Relaxed surfaces of Re2Si (Pnma)

Miller indices refer to the conventional cell with roughly a = 5.7 Å, b = 2.9 Å, c = 9.9 Å. A slab's termination, or an adsorbate's site, needn't be the most stable one. Unless it was free, the lattice is the bulk crystal's, which may come from another functional.

A (101) slab (16 Re and 8 Si atoms), relaxed in RPBE:
24
Lattice="2.9394 0 0 0 11.5742 0 0 0 24.6351" pbc="T T F"
Si 2.205 11.413 7.525
Re 0.735 1.718 8.176
Si 2.205 3.828 8.197
Re 0.735 5.864 8.792
Re 0.735 10.388 9.271
Re 2.205 8.097 9.434
Re 2.205 0.996 10.299
Re 0.735 3.485 10.271
Re 2.205 5.685 10.978
Si 0.735 7.822 11.371
Re 2.205 10.1 11.582
Si 2.205 2.539 12.238
Si 0.735 0.331 12.397
Re 0.735 4.344 13.053
Si 2.205 6.622 13.264
Re 0.735 8.759 13.657
Re 0.735 1.874 14.336
Re 2.205 10.959 14.364
Re 0.735 6.348 15.201
Re 2.205 4.056 15.365
Re 2.205 8.58 15.843
Si 0.735 10.616 16.438
Re 2.205 1.152 16.459
Si 0.735 3.031 17.11

A (101) slab with O added as an adsorbate (1 O, 32 Re and 16 Si atoms), relaxed in RPBE with the first 32 atoms held:
49
Lattice="5.8788 0 0 0 11.5742 0 0 0 24.6351" pbc="T T F"
Si 2.205 11.413 6.275
Si 5.144 11.413 6.275
Re 0.735 1.718 6.926
Re 3.674 1.718 6.926
Si 2.205 3.828 6.947
Si 5.144 3.828 6.947
Re 0.735 5.864 7.542
Re 3.674 5.864 7.542
Re 0.735 10.388 8.021
Re 3.674 10.388 8.021
Re 2.205 8.097 8.184
Re 5.144 8.097 8.184
Re 2.205 0.996 9.049
Re 5.144 0.996 9.049
Re 0.735 3.485 9.021
Re 3.674 3.485 9.021
Re 2.205 5.685 9.728
Re 5.144 5.685 9.728
Si 0.735 7.822 10.121
Si 3.674 7.822 10.121
Re 2.205 10.1 10.332
Re 5.144 10.1 10.332
Si 2.205 2.539 10.988
Si 5.144 2.539 10.988
Si 0.735 0.331 11.147
Si 3.674 0.331 11.147
Re 0.735 4.344 11.803
Re 3.674 4.344 11.803
Si 2.205 6.622 12.014
Si 5.144 6.622 12.014
Re 0.735 8.759 12.407
Re 3.674 8.759 12.407
Re 0.735 1.877 13.097
Re 3.674 1.884 13.066
Re 2.203 10.943 13.149
Re 5.145 10.943 13.149
Re 0.735 6.305 13.91
Re 3.674 6.361 13.959
Re 2.217 4.048 14.107
Re 5.132 4.048 14.107
Re 2.194 8.518 14.597
Re 5.154 8.517 14.597
Re 2.282 1.247 15.239
Re 5.067 1.247 15.239
Si 3.674 10.642 15.188
Si 0.735 10.935 15.192
Si 0.735 3.033 15.831
O 0.735 9.358 15.897
Si 3.674 3.182 15.958

A (101) slab with O added as an adsorbate (1 O, 32 Re and 16 Si atoms), relaxed in RPBE with the first 32 atoms held:
49
Lattice="5.8788 0 0 0 11.5742 0 0 0 24.6351" pbc="T T F"
Si 2.205 11.413 6.275
Si 5.144 11.413 6.275
Re 0.735 1.718 6.926
Re 3.674 1.718 6.926
Si 2.205 3.828 6.947
Si 5.144 3.828 6.947
Re 0.735 5.864 7.542
Re 3.674 5.864 7.542
Re 0.735 10.388 8.021
Re 3.674 10.388 8.021
Re 2.205 8.097 8.184
Re 5.144 8.097 8.184
Re 2.205 0.996 9.049
Re 5.144 0.996 9.049
Re 0.735 3.485 9.021
Re 3.674 3.485 9.021
Re 2.205 5.685 9.728
Re 5.144 5.685 9.728
Si 0.735 7.822 10.121
Si 3.674 7.822 10.121
Re 2.205 10.1 10.332
Re 5.144 10.1 10.332
Si 2.205 2.539 10.988
Si 5.144 2.539 10.988
Si 0.735 0.331 11.147
Si 3.674 0.331 11.147
Re 0.735 4.344 11.803
Re 3.674 4.344 11.803
Si 2.205 6.622 12.014
Si 5.144 6.622 12.014
Re 0.735 8.759 12.407
Re 3.674 8.759 12.407
Re 0.735 1.887 13.083
Re 3.674 1.88 13.072
Re 2.201 10.964 13.11
Re 5.148 10.964 13.11
Re 3.674 6.342 13.929
Re 0.735 6.338 13.951
Re 2.209 4.086 14.108
Re 5.139 4.086 14.108
Re 2.229 8.662 14.67
Re 5.118 8.662 14.67
Re 2.222 1.215 15.219
Re 5.126 1.214 15.218
Si 0.736 10.745 15.165
Si 3.673 10.7 15.175
O 0.733 7.555 15.572
Si 0.734 3.065 15.856
Si 3.675 3.105 15.875
